Relaxed surfaces of LaYI2Cl4 (R32)

Miller indices refer to the conventional cell with roughly a = 12.9 Å, c = 21.0 Å. A slab's termination, or an adsorbate's site, needn't be the most stable one. Unless it was free, the lattice is the bulk crystal's, which may come from another functional.

A (0001) slab (24 Cl, 12 I, 6 La and 6 Y atoms), relaxed in r2SCAN:
48
Lattice="12.8316 0 0 -6.4158 11.1125 0 0 0 26.1333" pbc="T T F"
I 0.215 2.64 7.772
I -4.237 9.607 7.772
I 4.022 9.978 7.772
Cl 8.091 2.117 8.071
Cl 4.204 3.047 8.071
Cl 6.953 5.948 8.071
Cl 2.021 6.154 8.274
Cl -2.097 6.285 8.274
Cl 0.076 9.786 8.274
La 0 0 9.523
Y 8.322 0.003 9.645
Y 2.257 3.904 9.645
Y 8.668 7.206 9.645
La 6.416 3.704 9.655
La 0 7.408 9.769
Cl 6.573 1.316 11.136
Cl 4.269 4.762 11.136
Cl 8.405 5.034 11.136
Cl 0.455 5.047 11.215
Cl -2.272 8.195 11.215
Cl 1.817 8.983 11.215
I 10.532 1.238 11.336
I 2.222 1.373 11.336
I 6.494 8.501 11.336
I 2.222 6.036 14.797
I -2.3 6.17 14.797
I 0.078 10.019 14.797
Cl 0.455 2.361 14.918
Cl -4.599 9.538 14.918
Cl 4.144 10.326 14.918
Cl 8.405 2.374 14.997
Cl 4.269 2.646 14.997
Cl 6.573 6.092 14.997
La 0 0 16.365
Y 8.668 0.203 16.489
Y 2.257 3.504 16.489
La 6.416 3.704 16.478
Y 8.322 7.406 16.489
La 0 7.408 16.61
Cl 10.734 1.123 17.859
Cl 2.021 1.255 17.859
Cl 6.492 8.735 17.859
Cl 6.953 1.46 18.062
Cl 4.204 4.361 18.062
Cl 8.091 5.291 18.062
I 0.215 4.768 18.362
I -2.394 8.543 18.362
I 2.179 8.914 18.362

A (01-15) slab (36 Cl, 18 I, 9 La and 9 Y atoms), relaxed in r2SCAN with the first 39 atoms held:
72
Lattice="12.8316 0 0 6.4158 19.7689 0 0 0 30.6555" pbc="T T F"
Y 8.668 0.496 12.526
Cl 4.198 5.02 12.465
La 12.832 0.316 12.607
I 12.981 5.423 12.598
I 10.488 14.877 12.626
I 15.026 14.635 12.716
Cl 6.538 14.884 12.972
Cl 2.025 2.051 13.507
Cl 6.873 2.163 13.531
Cl 10.685 1.852 13.581
Y 8.327 16.61 13.89
La 12.832 16.61 13.89
Cl 13.289 11.288 14.249
Cl 4.269 11.599 14.199
Cl 8.44 11.4 14.273
Cl 6.538 18.335 14.807
I 15.026 18.584 15.064
I 6.565 8.028 15.182
La 6.416 13.135 15.173
I 10.488 18.342 15.154
Cl 10.614 8.431 15.315
Y 15.084 12.955 15.254
Cl 14.592 7.689 15.592
Cl 8.176 15.12 16.074
Y 8.668 9.854 16.412
Cl 17.03 14.378 16.351
I 4.072 4.466 16.512
La 12.832 9.674 16.493
I 12.981 14.781 16.483
I 8.611 4.224 16.602
Cl 12.954 4.473 16.858
Cl 14.856 11.408 17.393
Cl 6.873 11.521 17.417
Cl 10.685 11.21 17.467
La 6.416 6.199 17.776
Y 14.743 6.199 17.776
Cl 6.873 0.877 18.134
Cl 10.685 1.188 18.084
Cl 2.025 0.989 18.159
Cl 10.44 7.668 7.899
Cl 6.702 5.206 8.818
I 2.185 5.46 8.879
Cl 6.949 8.967 9.174
I 10.379 4.455 9.595
Y 8.421 7.081 9.624
La 12.298 6.771 9.79
Cl 4.247 2.318 10.244
Cl 8.159 1.788 10.302
Cl 13.372 1.899 10.341
La 6.424 3.794 11.238
I 13.032 18.343 11.288
Y 2.259 3.61 11.39
Cl 17.039 18.904 11.367
I 10.474 8.632 11.465
Cl 8.138 18.08 11.692
Cl 7.731 6.113 12.017
Cl 12.95 7.922 18.684
I 8.585 8.192 18.96
Cl 10.775 18.174 18.955
Y 8.704 2.548 19.113
La 12.868 2.708 19.071
I 4.075 7.899 19.079
I 6.867 17.119 19.924
Cl 1.724 4.749 19.977
Cl 10.639 3.908 20.286
Y 8.705 19.243 20.332
I 6.712 4.442 20.417
La 12.468 19.55 20.584
Cl 4.131 1.582 20.786
Cl 8.49 0.948 21.266
Cl 0.559 1.186 21.372
I 10.495 18.173 22.686
